Relaxed surfaces of Zr7N6B2 (P-3m1)

Miller indices refer to the conventional cell with roughly a = 3.2 Å, c = 19.5 Å. A slab's termination, or an adsorbate's site, needn't be the most stable one. Unless it was free, the lattice is the bulk crystal's, which may come from another functional.

A (10-15) slab (10 B, 30 N and 35 Zr atoms), relaxed in r2SCAN:
75
Lattice="3.2231 0 0 1.6116 24.0115 0 0 0 24.8121" pbc="T T F"
B 1.612 7.48 7.692
N 1.612 20.781 7.746
N 3.224 0.062 7.837
N 1.612 11.08 7.767
N 1.612 14.289 7.757
N 1.612 17.541 7.767
N 3.223 3.227 7.873
Zr 3.224 9.393 7.882
Zr 3.224 12.658 7.921
Zr 3.224 15.924 7.938
Zr 3.223 19.17 7.943
Zr 1.612 1.69 7.983
Zr 3.223 22.386 7.957
Zr 1.612 4.926 8.114
B 3.224 6.858 8.163
B 3.223 5.815 9.826
N 1.612 1.614 10.1
Zr 1.612 7.725 10.116
N 3.224 9.412 10.112
Zr 1.612 11.009 10.082
N 3.223 12.636 10.099
Zr 1.612 14.289 10.108
N 3.223 15.907 10.121
Zr 1.612 17.52 10.12
N 3.223 19.153 10.121
Zr 1.612 20.808 10.112
N 3.223 22.418 10.151
Zr 1.611 23.989 10.16
Zr 3.223 3.325 10.268
B 1.612 5.231 10.533
B 1.612 4.18 12.048
Zr 3.223 6.103 12.335
N 1.612 7.804 12.397
Zr 3.223 9.405 12.39
N 1.612 11.015 12.376
Zr 3.223 12.655 12.398
N 1.612 14.279 12.403
Zr 3.223 15.899 12.406
N 1.611 17.52 12.409
Zr 3.223 19.144 12.415
N 1.611 20.784 12.436
Zr 3.223 22.394 12.422
N 1.611 23.995 12.415
Zr 1.612 1.685 12.477
B 3.223 3.607 12.764
B 3.223 2.556 14.279
Zr 1.612 4.463 14.544
Zr 3.223 0.062 14.696
N 3.223 6.173 14.712
Zr 1.612 7.81 14.652
N 3.223 9.381 14.661
Zr 1.611 10.991 14.7
N 3.223 12.646 14.691
Zr 1.611 14.279 14.692
N 3.223 15.891 14.691
Zr 1.611 17.51 14.704
N 3.223 19.163 14.713
Zr 1.611 20.79 14.731
N 3.223 22.387 14.7
B 1.611 1.972 14.986
B 1.611 0.93 16.649
Zr 3.223 2.861 16.698
Zr 3.223 6.098 16.829
N 1.611 4.561 16.94
Zr 3.223 9.413 16.855
Zr 3.223 12.629 16.869
Zr 3.223 15.875 16.874
Zr 3.223 19.141 16.891
Zr 3.222 22.406 16.93
N 1.611 7.725 16.975
N 1.611 14.258 17.045
N 1.611 20.719 17.045
B 3.223 0.307 17.12
N 1.611 11.018 17.066
N 1.611 17.51 17.056

A (10-14) slab (10 B, 30 N and 35 Zr atoms), relaxed in r2SCAN with the first 28 atoms held:
75
Lattice="3.2231 0 0 0 22.504 0 0 0 27.1577" pbc="T T F"
Zr 1.612 11.885 11.377
N 0 10.307 11.547
B 0 6.659 11.605
Zr 1.612 8.604 11.646
Zr 0 4.206 12.347
N 1.612 2.503 12.446
B 1.612 6.151 12.387
Zr 0 0.925 12.616
N 1.612 21.835 12.776
Zr 0 20.196 12.911
N 1.612 18.571 13.054
Zr 0 16.965 13.208
N 1.612 15.358 13.362
Zr 0 13.734 13.505
N 1.612 12.094 13.64
Zr 0 10.5 13.801
B 1.612 5.274 14.029
N 1.612 8.922 13.97
Zr 0 7.219 14.069
Zr 1.612 2.821 14.771
B 0 4.766 14.811
N 0 1.118 14.869
Zr 1.612 22.044 15.039
N 0 20.45 15.2
Zr 1.612 18.811 15.335
N 0 17.186 15.478
Zr 1.612 15.58 15.632
N 0 13.974 15.785
N 1.612 5.281 7.579
Zr 0 6.843 7.633
N 1.612 2.096 7.867
Zr 0 3.725 7.869
N 1.612 21.36 8.13
Zr 0 0.479 8.167
N 1.612 18.147 8.43
Zr 0 19.764 8.461
N 1.612 14.904 8.735
Zr 0 16.553 8.759
N 1.612 11.7 9.058
Zr 0 13.309 9.053
B 1.612 8.041 9.215
Zr 0 10.067 9.317
N 0 3.891 10
Zr 1.612 5.613 9.95
B 0 7.565 9.985
Zr 1.612 2.283 10.199
N 0 0.714 10.343
Zr 1.612 21.615 10.479
N 0 19.971 10.622
Zr 1.612 18.348 10.78
N 0 16.748 10.936
Zr 1.612 15.143 11.073
N 0 13.5 11.221
Zr 1.612 12.334 15.938
N 0 10.733 16.057
Zr 1.612 9.167 16.22
B 0 3.905 16.431
N 0 7.557 16.411
Zr 1.612 5.862 16.455
Zr 0 1.349 17.218
B 1.612 3.425 17.224
N 1.612 22.176 17.289
Zr 0 20.595 17.369
Zr 0 17.387 17.648
N 1.612 19.023 17.69
Zr 0 14.178 17.954
N 1.612 15.798 17.976
Zr 0 10.989 18.241
N 1.612 12.601 18.292
Zr 0 7.766 18.551
N 1.612 9.375 18.555
Zr 0 4.648 18.787
B 1.612 2.6 18.913
N 1.612 6.259 18.857
B 0 2.382 19.334

A (10-13) slab (8 B, 24 N and 28 Zr atoms), relaxed in r2SCAN:
60
Lattice="3.2231 0 0 1.6116 21.2577 0 0 0 26.6297" pbc="T T F"
Zr 3.223 7.201 7.701
N 1.611 5.6 7.786
Zr 3.223 4.143 8.278
N 1.611 2.533 8.492
Zr 3.223 0.978 8.956
B 1.611 8.391 9.077
N 3.223 20.634 9.106
Zr 1.611 19.111 9.579
N 3.223 17.502 9.764
B 3.223 8.2 9.871
Zr 1.611 6.199 10.137
Zr 1.612 15.943 10.216
N 3.222 4.543 10.386
N 3.223 14.326 10.387
Zr 1.611 3.022 10.791
Zr 1.612 12.78 10.827
N 3.223 1.473 11.058
N 3.223 11.242 11.102
Zr 1.612 9.54 11.312
Zr 3.223 21.157 11.433
B 3.223 7.532 11.623
N 1.611 19.525 11.653
Zr 3.223 17.969 12.103
N 1.612 16.373 12.296
B 1.612 7.127 12.446
Zr 3.222 5.165 12.69
Zr 3.223 14.81 12.705
N 1.612 13.172 12.907
N 1.611 3.504 13.029
Zr 3.223 1.959 13.285
Zr 3.224 11.602 13.344
N 1.612 10.057 13.601
N 1.611 0.388 13.722
Zr 3.224 8.396 13.939
Zr 1.611 20.009 13.925
B 1.611 6.434 14.183
N 3.223 18.446 14.333
Zr 1.611 16.85 14.527
B 3.223 6.029 15.006
N 3.223 15.293 14.976
Zr 1.612 13.661 15.197
Zr 1.611 4.021 15.318
N 3.223 2.319 15.528
N 3.224 12.088 15.572
Zr 1.611 0.781 15.803
Zr 1.612 10.539 15.838
N 3.224 9.018 16.244
N 1.611 20.493 16.243
Zr 3.223 18.875 16.414
Zr 1.612 7.362 16.493
B 3.224 5.361 16.759
N 1.611 17.317 16.865
Zr 3.223 15.708 17.051
N 1.612 14.185 17.524
B 1.612 5.17 17.552
Zr 3.224 12.583 17.673
N 1.612 11.028 18.137
Zr 3.223 9.418 18.352
N 1.612 7.961 18.844
Zr 3.223 6.36 18.928
